Relaxed structures from a DFT study of the hcp Ru(0001) / Pnma Rh2Si(010) junction

They can include metastable forms and reference structures, such as a clean host or a free molecule. Learned potentials proposed many of the starting structures, and made any amorphous part.

The stack (40 Rh, 60 Ru and 20 Si atoms), relaxed in r2SCAN under constraints:
120
Lattice="5.4343 0 0 0 14.3879 0 0 0 32" pbc="T T F"
Ru 0 1.596 6.5
Ru 2.717 1.596 6.5
Ru 1.359 3.994 6.5
Ru 4.076 3.994 6.5
Ru 0 6.392 6.5
Ru 2.717 6.392 6.5
Ru 1.359 8.789 6.5
Ru 4.076 8.789 6.5
Ru 0 11.187 6.5
Ru 2.717 11.187 6.5
Ru 1.359 13.585 6.5
Ru 4.076 13.585 6.5
Ru 0 0.003 8.615
Ru 2.717 0.003 8.615
Ru 1.359 2.401 8.615
Ru 4.076 2.401 8.615
Ru 0 4.799 8.615
Ru 2.717 4.799 8.615
Ru 1.359 7.197 8.615
Ru 4.076 7.197 8.615
Ru 0 9.595 8.615
Ru 2.717 9.595 8.615
Ru 1.359 11.993 8.615
Ru 4.076 11.993 8.615
Ru 2.704 1.594 10.728
Ru 5.428 1.58 10.727
Ru 1.352 3.989 10.709
Ru 4.071 3.981 10.723
Ru 0.018 6.396 10.726
Ru 2.727 6.389 10.722
Ru 1.365 8.788 10.723
Ru 4.074 8.779 10.715
Ru 2.729 11.195 10.742
Ru 5.43 11.202 10.745
Ru 1.337 13.584 10.743
Ru 4.054 13.59 10.743
Ru 4.083 2.373 12.832
Ru 2.717 4.786 12.824
Ru 5.425 4.814 12.83
Ru 1.408 7.197 12.836
Ru 4.12 7.159 12.843
Ru 0.002 9.579 12.815
Ru 2.723 9.601 12.844
Ru 2.641 0.021 12.884
Ru 1.35 2.421 12.851
Ru 1.367 11.961 12.868
Ru 4.071 12.026 12.885
Ru 5.378 14.385 12.906
Ru 2.684 1.702 14.908
Ru 4.026 3.946 14.874
Ru 1.335 4.092 14.89
Ru 2.855 6.317 14.941
Ru 0.099 6.479 14.947
Ru 4.083 8.75 14.859
Ru 1.367 8.869 14.885
Ru 0.081 11.072 14.893
Ru 0.033 1.607 14.996
Ru 2.758 11.168 15.038
Ru 1.167 13.445 14.983
Ru 3.931 13.748 14.997
Si 5.099 0.246 17.092
Rh 2.081 0.383 17.09
Rh 3.974 2.385 17.145
Rh 4.662 5.115 17.108
Si 2.257 5.155 17.094
Rh 1.879 7.536 17.096
Si 4.918 7.504 17.092
Rh 4.695 12.268 17.071
Si 2.307 12.415 17.118
Rh 1.239 3.02 17.202
Rh 3.904 9.605 17.246
Rh 1.213 10.293 17.18
Rh 0.216 1.422 19.145
Si 2.579 1.673 19.132
Si 5.311 3.789 19.098
Rh 2.961 4.017 19.123
Rh 0.957 5.931 19.131
Rh 3.659 6.716 19.109
Rh 0.213 8.628 19.133
Si 2.554 8.854 19.106
Si 5.266 10.98 19.133
Rh 0.949 13.13 19.091
Rh 3.688 13.906 19.122
Rh 2.916 11.235 19.162
Si 5.014 0.176 21.131
Rh 1.942 0.414 21.113
Rh 3.942 2.327 21.123
Rh 1.229 3.128 21.107
Rh 4.657 5.034 21.114
Si 2.297 5.275 21.119
Si 5.003 7.372 21.12
Rh 1.935 7.615 21.116
Rh 3.934 9.522 21.111
Rh 1.216 10.32 21.125
Rh 4.657 12.233 21.119
Si 2.289 12.475 21.135
Rh 0.218 1.44 23.105
Si 2.58 1.675 23.105
Si 5.297 3.779 23.105
Rh 2.935 4.014 23.105
Rh 0.934 5.935 23.105
Rh 3.651 6.714 23.105
Rh 0.218 8.634 23.105
Si 2.58 8.869 23.105
Si 5.297 10.973 23.105
Rh 2.935 11.208 23.105
Rh 0.934 13.129 23.105
Rh 3.651 13.907 23.105
Si 5.01 0.182 25.096
Rh 1.937 0.417 25.096
Rh 3.938 2.338 25.096
Rh 1.221 3.117 25.096
Rh 4.654 5.037 25.096
Si 2.293 5.272 25.096
Si 5.01 7.376 25.096
Rh 1.937 7.611 25.096
Rh 3.938 9.532 25.096
Rh 1.221 10.31 25.096
Rh 4.654 12.231 25.096
Si 2.293 12.466 25.096

The stack (40 Rh, 60 Ru and 20 Si atoms), relaxed in r2SCAN under constraints:
120
Lattice="5.4343 0 0 0 14.3879 0 0 0 32" pbc="T T F"
Ru 0 1.596 6.5
Ru 2.717 1.596 6.5
Ru 1.359 3.994 6.5
Ru 4.076 3.994 6.5
Ru 0 6.392 6.5
Ru 2.717 6.392 6.5
Ru 1.359 8.789 6.5
Ru 4.076 8.789 6.5
Ru 0 11.187 6.5
Ru 2.717 11.187 6.5
Ru 1.359 13.585 6.5
Ru 4.076 13.585 6.5
Ru 0 0.003 8.615
Ru 2.717 0.003 8.615
Ru 1.359 2.401 8.615
Ru 4.076 2.401 8.615
Ru 0 4.799 8.615
Ru 2.717 4.799 8.615
Ru 1.359 7.197 8.615
Ru 4.076 7.197 8.615
Ru 0 9.595 8.615
Ru 2.717 9.595 8.615
Ru 1.359 11.993 8.615
Ru 4.076 11.993 8.615
Ru 2.72 1.593 10.713
Ru 5.428 1.586 10.707
Ru 1.362 3.996 10.723
Ru 4.082 3.999 10.732
Ru 2.706 6.393 10.735
Ru 5.432 6.397 10.744
Ru 2.709 11.181 10.735
Ru 5.425 11.173 10.729
Ru 1.357 13.567 10.715
Ru 4.074 13.577 10.713
Ru 1.357 8.797 10.753
Ru 4.072 8.798 10.754
Ru 0.017 0.001 12.802
Ru 1.357 2.39 12.802
Ru 4.093 2.405 12.812
Ru 0.018 4.794 12.838
Ru 2.721 14.364 12.823
Ru 2.727 4.77 12.856
Ru 1.336 7.213 12.879
Ru 4.062 7.191 12.866
Ru 2.72 9.619 12.897
Ru 5.428 9.573 12.911
Ru 1.333 11.98 12.85
Ru 4.039 12.013 12.865
Ru 2.72 1.617 14.845
Ru 0.011 1.643 14.861
Ru 1.453 3.877 14.918
Ru 2.706 6.364 14.908
Ru 5.385 6.382 14.922
Ru 5.354 11.21 14.924
Ru 2.666 11.294 14.947
Ru 1.361 13.6 14.937
Ru 4.097 13.698 14.91
Ru 4.083 4.013 14.967
Ru 4.136 8.692 15.019
Ru 1.362 8.824 15.046
Si 2.613 0.405 17.034
Rh 0.214 0.253 17.126
Si 5.317 2.708 17.079
Si 2.507 7.604 17.079
Rh 2.875 9.923 17.142
Si 5.288 9.929 17.057
Rh 2.936 2.877 17.152
Rh 0.894 4.88 17.174
Rh 3.669 5.551 17.23
Rh 0.107 7.602 17.187
Rh 1.03 11.986 17.172
Rh 3.676 12.633 17.182
Rh 3.912 1.177 19.083
Rh 1.189 1.949 19.09
Rh 4.657 3.871 19.146
Si 2.278 4.122 19.127
Rh 1.909 6.473 19.147
Rh 4.674 11.052 19.13
Si 5.026 13.41 19.14
Rh 1.959 13.646 19.126
Si 4.995 6.232 19.172
Rh 3.887 8.375 19.198
Rh 1.19 9.159 19.181
Si 2.321 11.286 19.154
Rh 0.215 0.285 21.117
Si 2.582 0.519 21.124
Si 5.291 2.616 21.128
Rh 2.921 2.852 21.115
Rh 0.925 4.768 21.136
Rh 3.633 5.563 21.128
Si 2.561 7.719 21.147
Si 5.288 9.813 21.144
Rh 0.931 11.962 21.122
Rh 3.651 12.76 21.126
Rh 0.208 7.471 21.153
Rh 2.932 10.063 21.15
Rh 3.932 1.181 23.119
Rh 1.215 1.96 23.119
Rh 4.648 3.881 23.119
Si 2.287 4.116 23.119
Si 5.004 6.22 23.119
Rh 1.931 6.455 23.119
Rh 3.932 8.375 23.119
Rh 1.215 9.154 23.119
Rh 4.648 11.075 23.119
Si 2.287 11.31 23.119
Si 5.004 13.414 23.119
Rh 1.931 13.649 23.119
Rh 0.212 0.284 25.11
Si 2.574 0.519 25.11
Si 5.291 2.623 25.11
Rh 2.93 2.858 25.11
Rh 0.928 4.778 25.11
Rh 3.645 5.557 25.11
Rh 0.212 7.478 25.11
Si 2.574 7.713 25.11
Si 5.291 9.817 25.11
Rh 2.93 10.052 25.11
Rh 0.928 11.972 25.11
Rh 3.645 12.751 25.11

One of the parted halves (60 Ru atoms), relaxed in r2SCAN with the first 24 atoms held:
60
Lattice="5.4343 0 0 0 14.3879 0 0 0 32" pbc="T T F"
Ru 0 1.596 6.5
Ru 2.717 1.596 6.5
Ru 1.359 3.994 6.5
Ru 4.076 3.994 6.5
Ru 0 6.392 6.5
Ru 2.717 6.392 6.5
Ru 1.359 8.789 6.5
Ru 4.076 8.789 6.5
Ru 0 11.187 6.5
Ru 2.717 11.187 6.5
Ru 1.359 13.585 6.5
Ru 4.076 13.585 6.5
Ru 0 0.003 8.615
Ru 2.717 0.003 8.615
Ru 1.359 2.401 8.615
Ru 4.076 2.401 8.615
Ru 0 4.799 8.615
Ru 2.717 4.799 8.615
Ru 1.359 7.197 8.615
Ru 4.076 7.197 8.615
Ru 0 9.595 8.615
Ru 2.717 9.595 8.615
Ru 1.359 11.993 8.615
Ru 4.076 11.993 8.615
Ru 2.713 1.596 10.73
Ru 5.43 1.597 10.73
Ru 1.354 3.995 10.73
Ru 4.071 3.994 10.73
Ru 2.712 6.392 10.73
Ru 5.43 6.392 10.73
Ru 1.354 8.79 10.73
Ru 4.071 8.791 10.73
Ru 2.713 11.188 10.73
Ru 5.43 11.188 10.73
Ru 1.354 13.586 10.729
Ru 4.072 13.586 10.73
Ru 0 0.003 12.862
Ru 2.717 0.002 12.862
Ru 1.358 2.4 12.861
Ru 4.075 2.399 12.862
Ru 2.716 4.798 12.862
Ru 5.434 4.799 12.862
Ru 1.358 7.195 12.862
Ru 4.075 7.196 12.861
Ru 0 9.594 12.862
Ru 2.717 9.594 12.862
Ru 1.359 11.991 12.861
Ru 4.076 11.992 12.861
Ru 2.714 1.589 14.891
Ru 5.433 1.59 14.892
Ru 1.357 3.99 14.891
Ru 4.072 3.99 14.89
Ru 2.714 6.384 14.892
Ru 5.432 6.386 14.891
Ru 1.357 8.786 14.891
Ru 4.073 8.785 14.89
Ru 2.715 11.182 14.891
Ru 5.432 11.182 14.892
Ru 1.357 13.58 14.89
Ru 4.073 13.582 14.89

One of the parted halves (40 Rh and 20 Si atoms), relaxed in r2SCAN with the first 24 atoms held:
60
Lattice="5.4343 0 0 0 14.3879 0 0 0 32" pbc="T T F"
Rh 0.218 1.44 23.105
Si 2.58 1.675 23.105
Si 5.297 3.779 23.105
Rh 2.935 4.014 23.105
Rh 0.934 5.935 23.105
Rh 3.651 6.714 23.105
Rh 0.218 8.634 23.105
Si 2.58 8.869 23.105
Si 5.297 10.973 23.105
Rh 2.935 11.208 23.105
Rh 0.934 13.129 23.105
Rh 3.651 13.907 23.105
Si 5.01 0.182 25.096
Rh 1.937 0.417 25.096
Rh 3.938 2.338 25.096
Rh 1.221 3.117 25.096
Rh 4.654 5.037 25.096
Si 2.293 5.272 25.096
Si 5.01 7.376 25.096
Rh 1.937 7.611 25.096
Rh 3.938 9.532 25.096
Rh 1.221 10.31 25.096
Rh 4.654 12.231 25.096
Si 2.293 12.466 25.096
Rh 1.919 0.301 17.085
Rh 4.639 5.153 17.086
Rh 1.922 7.495 17.084
Rh 4.642 12.345 17.087
Si 4.998 0.294 17.171
Rh 3.908 2.34 17.219
Rh 1.191 3.114 17.221
Si 2.283 5.16 17.168
Si 5 7.489 17.17
Rh 3.909 9.535 17.22
Rh 1.193 10.309 17.222
Si 2.285 12.354 17.169
Si 2.565 1.643 19.057
Si 5.283 3.811 19.058
Rh 0.954 5.939 19.134
Rh 3.67 6.707 19.133
Si 2.566 8.837 19.057
Si 5.283 11.004 19.059
Rh 0.954 13.133 19.135
Rh 3.669 13.901 19.133
Rh 0.22 1.443 19.168
Rh 2.939 4.01 19.166
Rh 0.222 8.636 19.167
Rh 2.938 11.204 19.169
Si 5.01 0.174 21.131
Rh 1.943 0.43 21.109
Rh 3.932 2.319 21.124
Rh 1.214 3.137 21.124
Rh 4.659 5.026 21.109
Si 2.293 5.281 21.13
Si 5.01 7.368 21.13
Rh 1.943 7.623 21.109
Rh 3.932 9.513 21.123
Rh 1.214 10.33 21.125
Rh 4.659 12.219 21.11
Si 2.292 12.475 21.131
